Relaxed structures from a DFT study of Cl on C's site in B4C (Cm)

They can include metastable forms and reference structures, such as a clean host or a free molecule. Learned potentials proposed many of the starting structures, and made any amorphous part.

A periodic cell (B96C23Cl, charge +2, atomic moments summing to 0.7 μB), relaxed in r2SCAN:
120
Lattice="-4.8622 0 8.8409 -8.7521 -5.594 -0.0004 8.7521 -5.594 0.0004" pbc="T T T"
B -4.351 -8.397 0
B 0.006 -5.594 0.005
B 0.911 -9.738 0.47
B -3.487 -6.956 0.528
B 0.876 -7.026 0.531
B 5.265 -6.943 0.525
B -3.484 -4.222 0.531
B 0.873 -4.16 0.529
B 5.265 -4.237 0.521
B 0.917 -1.45 0.463
B -0.543 -10.254 1.345
B -1.98 -9.283 1.336
B -1.983 -7.482 1.346
B -6.312 -6.501 1.275
B -6.313 -4.688 1.282
B 2.389 -4.693 1.346
B -1.977 -1.902 1.335
B -0.539 -0.932 1.349
B -4.92 -7.488 1.412
B 3.817 -7.474 1.427
B -0.565 -6.497 1.438
B 2.387 -6.495 1.35
B -0.565 -4.685 1.437
B -4.919 -3.691 1.416
B -1.981 -3.701 1.35
B 3.815 -3.704 1.428
B 1.017 -9.734 2.198
B 1.032 -1.455 2.183
B -3.428 -6.961 2.272
B 0.945 -7.017 2.279
B 5.331 -6.968 2.275
B -3.424 -4.218 2.275
B 0.948 -4.17 2.279
B 5.33 -4.207 2.261
B -8.557 -5.597 2.586
B -6.829 -5.597 2.695
B -2.555 -8.378 2.777
B 1.829 -5.593 2.797
B -2.554 -2.799 2.785
B -4.353 -8.386 2.899
B 0.031 -5.594 2.912
B -4.352 -2.798 2.899
C 1.05 -8.413 3.095
C -3.3 -5.591 3.1
C 5.452 -5.578 3.068
C 1.07 -2.771 3.093
B 4.104 -5.6 3.549
B -0.295 -8.387 3.586
B -4.64 -5.596 3.586
B -0.278 -2.845 3.559
C -1.642 -8.378 4.093
C -5.995 -5.6 4.066
C 2.776 -5.595 4.088
C -1.618 -2.811 4.09
Cl -9.043 -5.717 4.33
C -5.083 -8.386 4.395
B 1.932 -8.395 4.418
B -2.432 -5.595 4.419
C -0.693 -5.592 4.399
C -5.085 -2.805 4.385
B 1.934 -2.799 4.427
B 6.051 -5.515 4.492
B -5.943 -6.955 4.949
B 2.811 -6.958 4.937
B -5.94 -4.24 4.938
B 2.815 -4.237 4.945
B -1.853 -9.602 5.014
B -1.548 -7.007 4.951
B -1.555 -4.18 4.955
B -1.736 -1.577 5.015
B -4.468 -9.265 5.792
B -4.428 -7.481 5.768
B -0.043 -6.494 5.773
B -0.045 -4.699 5.773
B -4.429 -3.717 5.761
B -4.446 -1.932 5.756
B -3.103 -10.278 5.948
B -7.336 -7.535 5.919
B 1.38 -7.473 5.854
B -2.999 -6.501 5.857
B -3.002 -4.691 5.854
B -8.772 -4.581 5.949
B -7.351 -3.676 5.888
B 1.381 -3.723 5.863
B -3.069 -0.891 5.86
B -8.747 -6.664 6.065
B -1.525 -9.733 6.691
B -5.848 -6.966 6.709
B -1.478 -7.011 6.699
B 2.896 -6.972 6.685
B -5.853 -4.228 6.698
B -1.481 -4.178 6.7
B 2.887 -4.223 6.699
B -1.522 -1.438 6.733
B -4.982 -8.38 7.222
B -0.604 -5.593 7.222
B -4.981 -2.809 7.205
B -11.176 -5.586 7.336
B -9.387 -5.593 7.26
B -2.403 -5.595 7.335
B -6.764 -2.789 7.336
B -6.756 -8.409 7.351
C -1.335 -8.382 7.528
C -5.733 -5.594 7.53
C 3.033 -5.602 7.494
C -1.349 -2.812 7.537
B -2.675 -8.338 8.01
B -7.068 -5.586 8.026
B 1.69 -5.596 7.979
B -2.689 -2.851 8.012
C -4.019 -8.37 8.488
C -8.416 -5.585 8.522
C 0.356 -5.59 8.5
C -4.033 -2.816 8.48
C -7.487 -8.392 8.821
C -11.858 -5.592 8.783
C -3.128 -5.592 8.822
B 3.918 -5.594 8.786
B -9.21 -2.787 8.839
C -7.484 -2.788 8.82

A periodic cell (B96C23Cl, charge +3), relaxed in r2SCAN:
120
Lattice="-4.8622 0 8.8409 -8.7521 -5.594 -0.0004 8.7521 -5.594 0.0004" pbc="T T T"
B -4.378 -8.379 0.003
B 0.831 -9.751 0.476
B 0.865 -7.035 0.509
B 5.232 -6.968 0.522
B -3.52 -4.258 0.539
B 0.863 -4.168 0.508
B 5.233 -4.228 0.527
B 0.834 -1.452 0.473
B -3.525 -6.934 0.551
B -2.026 -9.271 1.337
B -6.404 -6.51 1.275
B 2.382 -6.504 1.321
B -6.404 -4.694 1.272
B 2.382 -4.698 1.321
B -2.025 -1.926 1.331
B -0.627 -10.275 1.386
B -4.973 -7.47 1.434
B -2.022 -7.465 1.37
B 3.791 -7.494 1.414
B -0.578 -6.505 1.432
B -0.578 -4.694 1.428
B -4.969 -3.726 1.429
B -2.018 -3.73 1.363
B 3.791 -3.7 1.423
B -0.625 -0.926 1.388
B 0.878 -9.74 2.212
B 0.951 -7.021 2.247
B 0.95 -4.18 2.248
B 0.881 -1.466 2.212
B 5.305 -6.978 2.264
B -3.487 -6.936 2.34
B -3.475 -4.248 2.319
B 5.305 -4.217 2.268
B -7.117 -5.603 2.564
B -2.585 -8.38 2.796
B -8.823 -5.601 2.849
B 1.84 -5.6 2.764
B -2.582 -2.813 2.79
B -4.376 -8.388 2.892
B 0.071 -5.6 2.882
B -4.377 -2.808 2.878
C 1.061 -8.399 3.069
C 5.455 -5.6 3.076
C 1.062 -2.806 3.071
C -3.346 -5.581 3.206
B -0.292 -8.41 3.523
B 4.113 -5.598 3.537
B -0.291 -2.792 3.523
Cl -6.073 -5.613 3.998
C -1.611 -8.406 4.071
C 2.777 -5.6 4.065
C -1.611 -2.798 4.071
B -2.174 -5.617 4.297
C -5.083 -8.429 4.374
B 1.892 -8.351 4.398
C -9.463 -5.601 4.372
C -0.575 -5.592 4.401
B 6.313 -5.603 4.396
B 1.893 -2.856 4.403
C -5.087 -2.766 4.359
B -3.792 -5.466 4.659
B -1.56 -9.766 4.929
B -1.476 -7.081 4.939
B 2.813 -6.947 4.926
B 2.819 -4.256 4.931
B -1.458 -4.125 4.94
B -1.556 -1.439 4.929
B -5.968 -7.135 5.003
B -5.971 -4.083 4.992
B -4.412 -9.304 5.745
B -4.438 -7.491 5.713
B -4.445 -3.734 5.681
B -4.409 -1.905 5.73
B -3.001 -10.289 5.826
B -8.81 -6.502 5.757
B -2.936 -6.498 5.827
B -0.014 -6.508 5.777
B -8.812 -4.706 5.753
B -0.004 -4.697 5.783
B -2.999 -0.916 5.826
B -7.414 -7.519 5.868
B 1.384 -7.483 5.861
B -2.894 -4.691 5.86
B -7.414 -3.69 5.864
B 1.389 -3.724 5.868
B -1.495 -9.777 6.678
B -5.884 -6.978 6.712
B -1.456 -7.039 6.699
B -5.885 -4.233 6.708
B -1.437 -4.153 6.706
B 2.907 -4.225 6.68
B -5.843 -1.392 6.677
B -1.492 -1.424 6.679
B -4.97 -8.384 7.199
B -9.372 -5.6 7.204
B -0.595 -5.598 7.227
B -4.967 -2.829 7.195
B -6.787 -8.401 7.338
B -11.176 -5.601 7.294
B -2.383 -5.6 7.342
B -6.787 -2.808 7.331
C -1.361 -8.405 7.504
C -5.754 -5.603 7.503
C 3.009 -5.607 7.479
C -1.355 -2.79 7.514
B -2.694 -8.415 8.013
B -7.097 -5.604 8.02
B 1.678 -5.595 8.007
B -2.689 -2.783 8.018
C -4.044 -8.385 8.481
C -8.438 -5.598 8.503
C 0.339 -5.594 8.512
C -4.043 -2.818 8.476
C -7.519 -8.376 8.828
C -11.915 -5.598 8.766
B -4.875 -5.602 8.832
C -3.138 -5.599 8.802
B 3.857 -5.603 8.804
B -9.243 -2.817 8.835
C -7.517 -2.817 8.82

A periodic cell (B96C23Cl, charge +1), relaxed in r2SCAN:
120
Lattice="-4.8622 0 8.8409 -8.7521 -5.594 -0.0004 8.7521 -5.594 0.0004" pbc="T T T"
B 0.84 -9.745 0.506
B -3.52 -6.956 0.519
B 0.871 -7.023 0.51
B 5.214 -6.958 0.513
B -3.52 -4.242 0.528
B 5.22 -4.237 0.512
B 0.884 -4.143 0.485
B 0.846 -1.435 0.497
B -2.023 -9.296 1.326
B -2.007 -7.493 1.327
B -6.397 -6.499 1.298
B 2.395 -6.495 1.322
B -6.4 -4.682 1.301
B 2.41 -4.685 1.291
B -2.008 -3.696 1.331
B -2.026 -1.9 1.327
B -0.609 -10.279 1.408
B -4.964 -7.468 1.431
B 3.789 -7.499 1.42
B -0.559 -6.485 1.412
B -0.548 -4.66 1.393
B -4.962 -3.722 1.434
B 3.799 -3.693 1.417
B -0.607 -0.911 1.41
B 0.886 -9.732 2.25
B 1.003 -4.135 2.206
B 0.9 -1.442 2.245
B -3.446 -6.951 2.27
B 0.953 -6.99 2.253
B 5.299 -6.977 2.261
B -3.448 -4.258 2.292
B 5.3 -4.22 2.259
B -7.054 -5.588 2.637
B 1.889 -5.57 2.729
B -2.58 -8.401 2.764
B 0.161 -5.507 2.846
B -2.577 -2.804 2.772
B -4.368 -8.377 2.898
B -8.794 -5.593 2.882
B -4.365 -2.818 2.894
C -3.132 -5.613 3.03
C 1.013 -8.371 3.092
C 5.439 -5.599 3.078
C 1.05 -2.793 3.082
B -0.333 -8.343 3.606
B 4.102 -5.591 3.554
B -0.302 -2.851 3.572
B -1.76 -5.696 3.775
Cl -5.81 -5.594 3.983
C -1.682 -8.387 4.093
C 2.767 -5.582 4.071
C -1.644 -2.81 4.081
C -0.392 -5.353 4.324
C -5.086 -8.427 4.412
B 1.887 -8.349 4.404
C -9.486 -5.596 4.38
B 6.29 -5.599 4.407
C -5.085 -2.754 4.391
B 1.892 -2.837 4.416
B -3.072 -5.783 4.591
B -1.592 -9.758 4.938
B 2.782 -6.93 4.934
B -1.616 -4.199 4.91
B 2.795 -4.246 4.948
B -1.591 -1.447 4.933
B -5.938 -7.126 5.03
B -1.827 -7.035 4.955
B -5.925 -4.061 5.008
B -0.11 -6.477 5.716
B -8.832 -4.701 5.749
B -4.459 -9.317 5.793
B 1.318 -7.468 5.839
B -8.837 -6.496 5.751
B -0.028 -4.685 5.753
B -7.418 -3.695 5.846
B -4.435 -3.648 5.801
B -4.461 -1.866 5.768
B -3.029 -0.902 5.847
B -3.027 -10.285 5.852
B -7.426 -7.495 5.86
B -4.488 -7.545 5.881
B -3.07 -4.683 5.913
B 1.354 -3.71 5.882
B -3.18 -6.538 6.044
B -1.517 -7.016 6.648
B -1.509 -9.766 6.685
B -5.922 -6.984 6.742
B 2.839 -6.955 6.688
B -5.892 -4.209 6.714
B -1.515 -4.182 6.662
B 2.847 -4.233 6.707
B -1.512 -1.427 6.682
B -9.386 -5.596 7.203
B -0.652 -5.589 7.19
B -5.028 -2.77 7.217
B -6.828 -8.408 7.342
B -5.052 -8.425 7.259
B -11.181 -5.595 7.311
B -2.443 -5.608 7.346
B -6.826 -2.788 7.322
C -1.378 -8.385 7.496
C -5.76 -5.589 7.52
C 2.968 -5.6 7.526
C -1.367 -2.806 7.497
B -2.73 -8.373 7.959
B -7.099 -5.588 8.028
B 1.62 -5.598 7.991
B -2.713 -2.791 7.955
C -4.061 -8.392 8.501
C -8.446 -5.595 8.493
C 0.283 -5.595 8.489
C -4.051 -2.779 8.471
C -7.537 -8.4 8.81
B -0.513 -8.401 8.83
C -11.914 -5.587 8.79
B -4.857 -5.588 8.825
C -3.112 -5.588 8.81
B 3.858 -5.595 8.826
C -7.537 -2.793 8.806
B -0.506 -2.796 8.83

A periodic cell (B96C23Cl, charge -1, atomic moments summing to 1.3 μB), relaxed in r2SCAN:
120
Lattice="-4.8622 0 8.8409 -8.7521 -5.594 -0.0004 8.7521 -5.594 0.0004" pbc="T T T"
B -4.392 -8.367 0.008
B 8.718 -5.605 0.008
B 0.915 -7.048 0.437
B 0.834 -9.76 0.523
B -3.506 -6.94 0.542
B 5.214 -6.948 0.507
B -3.512 -4.227 0.535
B 0.878 -4.168 0.486
B 5.221 -4.225 0.514
B 0.829 -1.462 0.539
B -2.021 -9.301 1.339
B -1.987 -7.511 1.321
B -0.528 -6.553 1.312
B -6.422 -6.535 1.344
B 2.408 -6.498 1.271
B -6.421 -4.704 1.325
B -0.563 -4.702 1.35
B 2.387 -4.684 1.316
B -2.005 -3.677 1.324
B -2.03 -1.888 1.332
B -0.612 -10.286 1.427
B 3.792 -7.492 1.408
B -4.969 -3.727 1.441
B 3.795 -3.68 1.432
B -0.621 -0.915 1.431
B -4.949 -7.451 1.458
B 1.028 -7.085 2.143
B 0.953 -4.203 2.227
B 0.865 -9.74 2.288
B 5.285 -6.959 2.258
B -3.389 -6.918 2.301
B -3.428 -4.225 2.287
B 5.3 -4.206 2.267
B 0.818 -1.517 2.319
B 0.069 -5.696 2.74
B -7.085 -5.624 2.656
B 1.834 -5.625 2.723
B -2.553 -8.396 2.795
B -2.59 -2.761 2.793
B -4.351 -8.36 2.899
B -8.817 -5.603 2.91
B -4.376 -2.802 2.889
C -3.029 -5.555 3.027
C 0.99 -8.381 3.07
C 5.416 -5.585 3.095
C 0.89 -2.907 3.15
B 4.072 -5.591 3.551
B -1.491 -5.314 3.621
B -0.329 -7.9 3.685
B -0.475 -3.309 3.795
Cl -5.796 -5.582 3.984
C -1.685 -8.444 4.118
C -0.418 -6.404 4.138
C 2.733 -5.598 4.062
C -1.764 -2.695 4.13
C -5.087 -8.426 4.39
B 1.857 -8.338 4.388
C -9.503 -5.584 4.404
B 6.266 -5.582 4.438
B 1.849 -2.852 4.4
C -5.087 -2.741 4.4
B -2.857 -5.52 4.545
B -1.607 -9.756 4.934
B -1.739 -7.062 4.914
B 2.78 -6.939 4.942
B 2.775 -4.247 4.937
B -1.675 -4.097 4.928
B -1.614 -1.401 4.949
B -5.934 -7.132 5.001
B -5.935 -4.037 5.009
B -0.02 -6.428 5.705
B -4.461 -9.317 5.773
B -7.418 -7.476 5.849
B -4.437 -7.531 5.804
B -8.843 -6.482 5.758
B -8.843 -4.688 5.754
B -0.101 -4.565 5.803
B -4.455 -3.631 5.832
B -4.46 -1.855 5.786
B -3.032 -10.275 5.87
B 1.342 -7.463 5.892
B -3.074 -6.486 5.901
B -3.098 -4.615 5.945
B -7.43 -3.68 5.85
B 1.34 -3.682 5.887
B -3.036 -0.879 5.882
B -1.512 -9.752 6.691
B -5.892 -6.976 6.707
B -1.497 -6.992 6.657
B 2.849 -6.951 6.7
B -5.903 -4.192 6.712
B 2.852 -4.224 6.696
B -1.54 -4.131 6.696
B -1.516 -1.401 6.699
B -5.02 -8.412 7.217
B -9.386 -5.58 7.213
B -0.642 -5.553 7.162
B -5.036 -2.763 7.235
B -6.808 -8.387 7.336
B -11.186 -5.584 7.338
B -2.421 -5.572 7.32
B -6.819 -2.78 7.335
C -1.354 -8.368 7.503
C -5.754 -5.586 7.483
C 2.975 -5.588 7.534
C -1.375 -2.758 7.539
B -2.701 -8.401 7.939
B -7.086 -5.584 8.015
B 1.623 -5.588 7.988
B -2.726 -2.803 7.97
C -4.036 -8.431 8.46
C -8.427 -5.584 8.499
C 0.285 -5.583 8.481
C -4.064 -2.792 8.49
C -7.532 -8.391 8.813
B -0.509 -8.395 8.834
C -11.921 -5.608 8.82
B -4.841 -5.603 8.777
C -3.099 -5.592 8.772
C -7.537 -2.777 8.81

A periodic cell (B96C23Cl, charge -3), relaxed in r2SCAN:
120
Lattice="-4.8622 0 8.8409 -8.7521 -5.594 -0.0004 8.7521 -5.594 0.0004" pbc="T T T"
B 0.908 -9.75 0.501
B 0.874 -7.03 0.529
B 5.261 -6.963 0.501
B 0.873 -4.156 0.531
B 5.265 -4.225 0.5
B 0.909 -1.439 0.5
B -3.506 -6.95 0.566
B -3.501 -4.24 0.565
B -0.545 -10.267 1.341
B -1.987 -9.278 1.337
B -6.334 -6.493 1.276
B -6.334 -4.698 1.277
B -1.988 -1.911 1.334
B -0.544 -0.922 1.344
B -4.95 -7.503 1.401
B -2.02 -7.468 1.384
B 3.804 -7.49 1.396
B -0.578 -6.504 1.437
B 2.376 -6.494 1.352
B -0.578 -4.682 1.436
B 2.376 -4.697 1.352
B -4.948 -3.686 1.402
B -2.019 -3.724 1.387
B 3.804 -3.699 1.398
B -7.764 -6.975 2.246
B 5.304 -6.976 2.234
B -7.767 -4.214 2.247
B 5.304 -4.212 2.233
B 0.939 -7.033 2.287
B -3.526 -6.932 2.341
B -3.525 -4.256 2.339
B 0.938 -4.154 2.289
B -8.862 -5.594 2.746
B -6.715 -5.595 2.68
B -2.569 -8.385 2.793
B 1.79 -5.593 2.806
B -2.569 -2.803 2.791
B -4.354 -8.413 2.891
B 0.005 -5.594 2.897
B -4.352 -2.775 2.891
C 5.261 -5.592 2.99
C 1.085 -8.421 3.122
C 1.084 -2.767 3.125
C -3.669 -5.594 3.213
B 3.965 -5.588 3.514
B -0.266 -8.447 3.605
B -0.267 -2.739 3.609
B -5.421 -5.593 3.908
C -9.876 -5.595 3.968
C -1.611 -8.378 4.073
C 2.697 -5.593 4.123
C -1.613 -2.811 4.072
B 6.16 -5.594 4.283
C -5.028 -8.451 4.406
B -2.618 -5.595 4.417
C -0.734 -5.592 4.371
C -5.025 -2.737 4.405
B -6.757 -8.386 4.455
B -6.756 -2.801 4.452
B -1.467 -9.832 4.857
B -5.725 -7.001 4.898
B -1.57 -7.007 4.92
Cl -7.736 -5.593 4.905
B -5.722 -4.186 4.896
B -1.574 -4.181 4.921
B -1.462 -1.355 4.854
B 2.846 -6.939 4.964
B 2.845 -4.248 4.964
B -2.966 -10.299 5.813
B -4.37 -9.343 5.782
B -4.349 -7.552 5.792
B -0.037 -6.483 5.754
B -0.038 -4.706 5.753
B -4.348 -3.637 5.794
B -4.368 -1.85 5.779
B -2.966 -0.89 5.816
B 1.436 -7.422 5.883
B -2.981 -6.515 5.879
B -2.982 -4.672 5.878
B 1.434 -3.762 5.887
B -7.271 -7.642 5.999
B -8.65 -6.696 5.977
B -8.652 -4.489 5.973
B -7.272 -3.544 5.997
B -10.196 -6.996 6.626
B -10.197 -4.192 6.627
B -5.772 -7.011 6.691
B -1.459 -7.015 6.675
B 2.962 -6.935 6.704
B 2.961 -4.253 6.705
B -5.77 -4.177 6.688
B -1.462 -4.173 6.677
B -4.917 -8.424 7.226
B -0.595 -5.593 7.203
B -4.917 -2.764 7.225
B -11.133 -5.593 7.263
B -9.309 -5.593 7.262
B -2.39 -5.595 7.333
B -6.682 -8.451 7.379
B -6.682 -2.741 7.378
C -1.321 -8.404 7.477
C -5.743 -5.594 7.491
C 3.068 -5.595 7.519
C -1.319 -2.782 7.475
B -7.131 -5.601 7.909
B -2.655 -8.413 7.965
B 1.72 -5.595 7.974
B -2.654 -2.775 7.963
C -3.977 -8.385 8.507
C 0.377 -5.594 8.478
C -3.977 -2.802 8.506
C -8.407 -5.596 8.58
C -11.857 -5.595 8.739
B -9.216 -8.381 8.815
C -7.476 -8.39 8.834
B -13.549 -5.596 8.789
B -4.892 -5.594 8.839
C -3.135 -5.592 8.825
B -9.214 -2.809 8.816
C -7.477 -2.797 8.831

A periodic cell (B96C23Cl, charge -2, atomic moments summing to 0.6 μB), relaxed in r2SCAN:
120
Lattice="-4.8622 0 8.8409 -8.7521 -5.594 -0.0004 8.7521 -5.594 0.0004" pbc="T T T"
B -4.392 -8.37 0.009
B 8.72 -5.606 0.008
B 0.922 -7.047 0.437
B 0.843 -9.76 0.521
B 5.219 -6.951 0.5
B -3.506 -6.945 0.545
B -3.507 -4.228 0.531
B 0.873 -4.169 0.497
B 5.222 -4.232 0.506
B 0.832 -1.467 0.54
B -2.02 -9.306 1.335
B -1.985 -7.513 1.325
B -0.52 -6.55 1.31
B -6.421 -6.542 1.349
B 2.414 -6.497 1.271
B -6.417 -4.711 1.327
B 2.388 -4.684 1.32
B -2.002 -3.686 1.331
B -2.025 -1.897 1.332
B -0.608 -10.289 1.424
B 3.797 -7.494 1.401
B -0.562 -4.712 1.362
B -4.966 -3.727 1.433
B 3.795 -3.688 1.428
B -0.618 -0.92 1.429
B -4.95 -7.463 1.461
B 1.035 -7.084 2.142
B 0.948 -4.207 2.246
B 0.869 -9.746 2.287
B 5.289 -6.969 2.253
B -3.402 -6.928 2.302
B -3.432 -4.235 2.283
B 5.302 -4.215 2.262
B 0.815 -1.527 2.329
B -7.083 -5.63 2.66
B 1.842 -5.625 2.722
B -2.556 -8.407 2.795
B 0.077 -5.702 2.752
B -2.579 -2.769 2.793
B -4.35 -8.369 2.899
B -8.816 -5.609 2.908
B -4.372 -2.806 2.884
C -3.053 -5.569 3.019
C 0.979 -8.386 3.065
C 5.418 -5.594 3.093
C 0.896 -2.91 3.169
B 4.073 -5.588 3.551
B -1.554 -5.405 3.623
B -0.36 -7.92 3.677
B -0.423 -3.369 3.915
Cl -5.787 -5.579 3.985
C -1.706 -8.462 4.124
C -0.429 -6.439 4.085
C 2.738 -5.594 4.066
C -1.751 -2.724 4.119
C -5.079 -8.422 4.396
B 1.848 -8.338 4.384
C -9.507 -5.59 4.401
B 6.265 -5.6 4.441
B 1.86 -2.847 4.409
C -5.086 -2.746 4.397
B -2.889 -5.51 4.564
B -1.623 -9.766 4.936
B -1.757 -7.041 4.886
B 2.787 -6.943 4.935
B 2.774 -4.24 4.942
B -1.675 -4.13 4.908
B -1.611 -1.428 4.944
B -5.925 -7.128 5.007
B -5.935 -4.033 5.01
B 0 -6.379 5.653
B -8.85 -4.688 5.749
B -4.459 -9.318 5.774
B -4.428 -7.53 5.809
B -8.841 -6.482 5.754
B -0.1 -4.524 5.773
B -7.436 -3.675 5.844
B -4.458 -3.636 5.846
B -4.458 -1.865 5.789
B -3.037 -10.29 5.874
B -7.406 -7.466 5.857
B 1.341 -7.442 5.877
B -3.065 -6.496 5.915
B -3.123 -4.628 5.949
B 1.337 -3.662 5.912
B -3.031 -0.895 5.883
B -1.486 -6.98 6.636
B -1.515 -9.755 6.691
B -5.883 -6.969 6.713
B 2.85 -6.949 6.694
B -5.912 -4.187 6.713
B 2.856 -4.219 6.7
B -1.524 -4.127 6.701
B -1.511 -1.407 6.699
B -0.644 -5.549 7.142
B -5.012 -8.409 7.221
B -9.386 -5.583 7.209
B -5.045 -2.76 7.239
B -6.795 -8.381 7.345
B -11.184 -5.592 7.337
B -2.419 -5.546 7.319
B -6.826 -2.773 7.327
C -1.337 -8.365 7.491
C -5.752 -5.579 7.489
C 2.979 -5.588 7.533
C -1.38 -2.751 7.55
B -2.69 -8.377 7.908
B -7.083 -5.587 8.024
B 1.617 -5.594 7.956
B -2.729 -2.824 7.969
C -4.018 -8.431 8.457
C -8.428 -5.589 8.498
C 0.287 -5.588 8.468
C -4.068 -2.796 8.492
C -7.53 -8.391 8.816
B -0.504 -8.396 8.825
C -11.916 -5.612 8.822
B -4.833 -5.6 8.78
C -3.09 -5.586 8.774
C -7.532 -2.779 8.809

A periodic cell (B96C23Cl, atomic moments summing to 0.7 μB), relaxed in r2SCAN:
120
Lattice="-4.8622 0 8.8409 -8.7521 -5.594 -0.0004 8.7521 -5.594 0.0004" pbc="T T T"
B -4.399 -8.374 0.002
B 0.907 -7.041 0.444
B 0.84 -9.749 0.512
B 5.218 -6.954 0.512
B -3.511 -6.946 0.536
B -3.518 -4.233 0.531
B 0.862 -4.159 0.507
B 5.212 -4.232 0.514
B 0.841 -1.443 0.514
B -2.027 -9.306 1.335
B -1.998 -7.516 1.32
B -0.539 -6.555 1.323
B -6.403 -6.508 1.316
B 2.402 -6.493 1.293
B -6.41 -4.687 1.311
B 2.376 -4.683 1.327
B -2.014 -3.689 1.324
B -2.022 -1.891 1.329
B -0.608 -10.278 1.418
B -4.954 -7.453 1.446
B 3.795 -7.493 1.42
B -0.583 -4.7 1.381
B -4.964 -3.724 1.443
B 3.785 -3.682 1.431
B -0.609 -0.906 1.417
B 1.012 -7.08 2.156
B 0.876 -9.73 2.275
B 5.295 -6.966 2.262
B -3.413 -6.933 2.298
B -3.424 -4.241 2.286
B 0.928 -4.194 2.254
B 5.293 -4.214 2.265
B 0.877 -1.46 2.265
B -7.062 -5.596 2.641
B 1.83 -5.613 2.741
B -2.56 -8.403 2.788
B 0.064 -5.696 2.757
B -2.58 -2.779 2.774
B -4.358 -8.365 2.896
B -8.802 -5.586 2.895
B -4.367 -2.808 2.899
C -3.048 -5.579 3.029
C 0.999 -8.385 3.069
C 5.42 -5.593 3.092
C 0.991 -2.826 3.106
B 4.077 -5.595 3.556
B -0.317 -7.935 3.685
B -1.568 -5.517 3.706
B -0.347 -2.892 3.664
Cl -5.795 -5.577 3.983
C -1.691 -8.441 4.111
C -0.397 -6.441 4.149
C 2.737 -5.598 4.066
C -1.701 -2.759 4.102
C -5.084 -8.426 4.394
B 1.863 -8.341 4.391
C -9.496 -5.586 4.391
B 6.275 -5.595 4.425
B 1.885 -2.836 4.407
C -5.084 -2.746 4.407
B -2.92 -5.488 4.575
B -1.607 -9.757 4.928
B -1.767 -7.051 4.91
B 2.782 -6.941 4.947
B 2.776 -4.251 4.938
B -1.675 -4.166 4.931
B -1.605 -1.422 4.949
B -5.927 -7.119 5.008
B -5.936 -4.039 5.017
B -0.014 -6.442 5.727
B -8.842 -4.692 5.749
B -4.463 -9.321 5.771
B -7.417 -7.477 5.849
B -4.443 -7.534 5.81
B -8.84 -6.485 5.756
B -0.114 -4.611 5.815
B -4.466 -3.63 5.848
B -4.461 -1.86 5.79
B -3.031 -10.285 5.858
B 1.345 -7.47 5.9
B -3.087 -6.485 5.937
B -7.43 -3.684 5.853
B 1.325 -3.691 5.867
B -3.033 -0.893 5.872
B -3.121 -4.616 5.964
B -1.512 -9.758 6.685
B -5.894 -6.974 6.714
B -1.504 -6.998 6.661
B 2.847 -6.951 6.705
B -5.909 -4.194 6.722
B 2.842 -4.226 6.692
B -1.528 -4.141 6.687
B -1.514 -1.41 6.695
B -5.029 -8.414 7.218
B -9.387 -5.585 7.208
B -0.655 -5.574 7.181
B -5.04 -2.761 7.245
B -6.82 -8.391 7.331
B -11.184 -5.586 7.325
B -2.442 -5.563 7.334
B -6.82 -2.783 7.34
C -1.358 -8.375 7.503
C -5.758 -5.586 7.496
C 2.969 -5.585 7.531
C -1.379 -2.769 7.526
B -2.708 -8.402 7.936
B -7.095 -5.588 8.014
B 1.621 -5.592 7.994
B -2.727 -2.807 7.973
C -4.042 -8.418 8.459
C -8.435 -5.589 8.497
C 0.282 -5.594 8.487
C -4.063 -2.793 8.498
C -7.54 -8.396 8.809
B -0.508 -8.398 8.835
C -11.915 -5.597 8.802
B -4.858 -5.603 8.796
C -3.121 -5.579 8.794
B 3.858 -5.592 8.836
C -7.536 -2.784 8.814
